Relaxed structures: Zr3MoRh2

In Zr3MoRh2, one Rh atom in 12 (site 1 of 3) was replaced by Pd or Au. All runs used one cell of 36 atoms, in which the atoms and the lattice relaxed.

Zr3MoRh2 (P-3m1), relaxed in r2SCAN:
{"group": "P-3m1", "cell": {"a": 4.659, "c": 11.366}, "sites": [["Mo", "2d", "1/3", "2/3", 0.1705], ["Rh", "1a", 0, 0, 0], ["Rh", "1b", 0, 0, 0.5], ["Rh", "2d", "1/3", "2/3", 0.6629], ["Zr", "2c", 0, 0, 0.2481], ["Zr", "2d", "1/3", "2/3", 0.4149], ["Zr", "2d", "1/3", "2/3", 0.9169]]}

Zr3MoRh2 (P-3m1), relaxed in PBEsol:
{"group": "P-3m1", "cell": {"a": 4.619, "c": 11.26}, "sites": [["Mo", "2d", "1/3", "2/3", 0.8298], ["Rh", "1a", 0, 0, 0], ["Rh", "1b", 0, 0, 0.5], ["Rh", "2d", "1/3", "2/3", 0.3366], ["Zr", "2c", 0, 0, 0.2482], ["Zr", "2d", "1/3", "2/3", 0.0831], ["Zr", "2d", "1/3", "2/3", 0.5849]]}

Zr3MoRh2 (P-3m1), relaxed in r2SCAN+SOC:
{"group": "P-3m1", "cell": {"a": 4.66, "c": 11.366}, "sites": [["Mo", "2d", "1/3", "2/3", 0.1705], ["Rh", "1a", 0, 0, 0], ["Rh", "1b", 0, 0, 0.5], ["Rh", "2d", "1/3", "2/3", 0.6629], ["Zr", "2c", 0, 0, 0.2482], ["Zr", "2d", "1/3", "2/3", 0.4149], ["Zr", "2d", "1/3", "2/3", 0.9169]]}

Zr3MoRh2 (P-3m1), relaxed in HSE12s:
{"group": "P-3m1", "cell": {"a": 4.638, "c": 11.323}, "sites": [["Mo", "2d", "1/3", "2/3", 0.8292], ["Rh", "1a", 0, 0, 0], ["Rh", "1b", 0, 0, 0.5], ["Rh", "2d", "1/3", "2/3", 0.338], ["Zr", "2c", 0, 0, 0.2475], ["Zr", "2d", "1/3", "2/3", 0.0828], ["Zr", "2d", "1/3", "2/3", 0.5855]]}

Zr3MoRh2 (P-3m1), relaxed in HSE06:
{"group": "P-3m1", "cell": {"a": 4.642, "c": 11.334}, "sites": [["Mo", "2d", "1/3", "2/3", 0.8292], ["Rh", "1a", 0, 0, 0], ["Rh", "1b", 0, 0, 0.5], ["Rh", "2d", "1/3", "2/3", 0.3379], ["Zr", "2c", 0, 0, 0.2474], ["Zr", "2d", "1/3", "2/3", 0.0829], ["Zr", "2d", "1/3", "2/3", 0.5856]]}

Pd substituting for Rh (site 1 of 3) in Zr3MoRh2 (P-3m1), 1 in 12, relaxed in r2SCAN:
{"group": "P-31m", "cell": {"a": 8.075, "c": 11.386}, "sites": [["Mo", "6k", 0, 0.3326, 0.8295], ["Pd", "1a", 0, 0, 0], ["Rh", "1b", 0, 0, 0.5], ["Rh", "2c", "1/3", "2/3", 0], ["Rh", "2d", "1/3", "2/3", 0.5], ["Rh", "6k", 0, 0.3339, 0.3375], ["Zr", "2e", 0, 0, 0.2505], ["Zr", "4h", "1/3", "2/3", 0.2485], ["Zr", "6k", 0, 0.3335, 0.5848], ["Zr", "6k", 0, 0.3362, 0.0841]]}

Pd substituting for Rh (site 1 of 3) in Zr3MoRh2 (P-3m1), 1 in 12, relaxed in PBEsol:
{"group": "P-31m", "cell": {"a": 8.004, "c": 11.282}, "sites": [["Mo", "6k", 0, 0.3326, 0.8298], ["Pd", "1a", 0, 0, 0], ["Rh", "1b", 0, 0, 0.5], ["Rh", "2c", "1/3", "2/3", 0], ["Rh", "2d", "1/3", "2/3", 0.5], ["Rh", "6k", 0, 0.3338, 0.3369], ["Zr", "2e", 0, 0, 0.2504], ["Zr", "4h", "1/3", "2/3", 0.2484], ["Zr", "6k", 0, 0.3335, 0.5848], ["Zr", "6k", 0, 0.336, 0.084]]}

Pd substituting for Rh (site 1 of 3) in Zr3MoRh2 (P-3m1), 1 in 12, relaxed in r2SCAN+SOC:
{"group": "P-31m", "cell": {"a": 8.075, "c": 11.387}, "sites": [["Mo", "6k", 0, 0.3326, 0.8295], ["Pd", "1a", 0, 0, 0], ["Rh", "1b", 0, 0, 0.5], ["Rh", "2c", "1/3", "2/3", 0], ["Rh", "2d", "1/3", "2/3", 0.5], ["Rh", "6k", 0, 0.3339, 0.3375], ["Zr", "2e", 0, 0, 0.2505], ["Zr", "4h", "1/3", "2/3", 0.2485], ["Zr", "6k", 0, 0.3335, 0.5848], ["Zr", "6k", 0, 0.3361, 0.0841]]}

Pd substituting for Rh (site 1 of 3) in Zr3MoRh2 (P-3m1), 1 in 12, relaxed in HSE12s:
{"group": "P-31m", "cell": {"a": 8.04, "c": 11.34}, "sites": [["Mo", "6k", 0, 0.3326, 0.8291], ["Pd", "1a", 0, 0, 0], ["Rh", "1b", 0, 0, 0.5], ["Rh", "2c", "1/3", "2/3", 0], ["Rh", "2d", "1/3", "2/3", 0.5], ["Rh", "6k", 0, 0.334, 0.3384], ["Zr", "2e", 0, 0, 0.2501], ["Zr", "4h", "1/3", "2/3", 0.2479], ["Zr", "6k", 0, 0.3334, 0.5852], ["Zr", "6k", 0, 0.3366, 0.0839]]}

Pd substituting for Rh (site 1 of 3) in Zr3MoRh2 (P-3m1), 1 in 12, relaxed in HSE06:
{"group": "P-31m", "cell": {"a": 8.046, "c": 11.35}, "sites": [["Mo", "6k", 0, 0.3326, 0.8292], ["Pd", "1a", 0, 0, 0], ["Rh", "1b", 0, 0, 0.5], ["Rh", "2c", "1/3", "2/3", 0], ["Rh", "2d", "1/3", "2/3", 0.5], ["Rh", "6k", 0, 0.334, 0.3382], ["Zr", "2e", 0, 0, 0.2499], ["Zr", "4h", "1/3", "2/3", 0.2478], ["Zr", "6k", 0, 0.3334, 0.5853], ["Zr", "6k", 0, 0.3365, 0.084]]}

Au substituting for Rh (site 1 of 3) in Zr3MoRh2 (P-3m1), 1 in 12, relaxed in r2SCAN:
{"group": "P-31m", "cell": {"a": 8.086, "c": 11.403}, "sites": [["Au", "1a", 0, 0, 0], ["Mo", "6k", 0, 0.3318, 0.8293], ["Rh", "1b", 0, 0, 0.5], ["Rh", "2c", "1/3", "2/3", 0], ["Rh", "2d", "1/3", "2/3", 0.5], ["Rh", "6k", 0, 0.3348, 0.3379], ["Zr", "2e", 0, 0, 0.2533], ["Zr", "4h", "1/3", "2/3", 0.249], ["Zr", "6k", 0, 0.3339, 0.5846], ["Zr", "6k", 0, 0.3389, 0.085]]}

Au substituting for Rh (site 1 of 3) in Zr3MoRh2 (P-3m1), 1 in 12, relaxed in PBEsol:
{"group": "P-31m", "cell": {"a": 8.014, "c": 11.3}, "sites": [["Au", "1a", 0, 0, 0], ["Mo", "6k", 0, 0.3319, 0.8296], ["Rh", "1b", 0, 0, 0.5], ["Rh", "2c", "1/3", "2/3", 0], ["Rh", "2d", "1/3", "2/3", 0.5], ["Rh", "6k", 0, 0.3346, 0.3373], ["Zr", "2e", 0, 0, 0.2532], ["Zr", "4h", "1/3", "2/3", 0.2489], ["Zr", "6k", 0, 0.3339, 0.5845], ["Zr", "6k", 0, 0.3388, 0.0849]]}

Au substituting for Rh (site 1 of 3) in Zr3MoRh2 (P-3m1), 1 in 12, relaxed in r2SCAN+SOC:
{"group": "P-31m", "cell": {"a": 8.086, "c": 11.402}, "sites": [["Au", "1a", 0, 0, 0], ["Mo", "6k", 0, 0.3318, 0.8294], ["Rh", "1b", 0, 0, 0.5], ["Rh", "2c", "1/3", "2/3", 0], ["Rh", "2d", "1/3", "2/3", 0.5], ["Rh", "6k", 0, 0.3347, 0.3378], ["Zr", "2e", 0, 0, 0.2532], ["Zr", "4h", "1/3", "2/3", 0.249], ["Zr", "6k", 0, 0.3339, 0.5846], ["Zr", "6k", 0, 0.3387, 0.0849]]}

Au substituting for Rh (site 1 of 3) in Zr3MoRh2 (P-3m1), 1 in 12, relaxed in HSE12s:
{"group": "P-31m", "cell": {"a": 8.054, "c": 11.353}, "sites": [["Au", "1a", 0, 0, 0], ["Mo", "6k", 0, 0.3317, 0.829], ["Rh", "1b", 0, 0, 0.5], ["Rh", "2c", "1/3", "2/3", 0], ["Rh", "2d", "1/3", "2/3", 0.5], ["Rh", "6k", 0, 0.3349, 0.3388], ["Zr", "2e", 0, 0, 0.2532], ["Zr", "4h", "1/3", "2/3", 0.2483], ["Zr", "6k", 0, 0.3339, 0.585], ["Zr", "6k", 0, 0.3393, 0.0848]]}

Au substituting for Rh (site 1 of 3) in Zr3MoRh2 (P-3m1), 1 in 12, relaxed in HSE06:
{"group": "P-31m", "cell": {"a": 8.059, "c": 11.362}, "sites": [["Au", "1a", 0, 0, 0], ["Mo", "6k", 0, 0.3317, 0.8291], ["Rh", "1b", 0, 0, 0.5], ["Rh", "2c", "1/3", "2/3", 0], ["Rh", "2d", "1/3", "2/3", 0.5], ["Rh", "6k", 0, 0.3349, 0.3387], ["Zr", "2e", 0, 0, 0.2529], ["Zr", "4h", "1/3", "2/3", 0.2482], ["Zr", "6k", 0, 0.3339, 0.5851], ["Zr", "6k", 0, 0.3391, 0.0848]]}
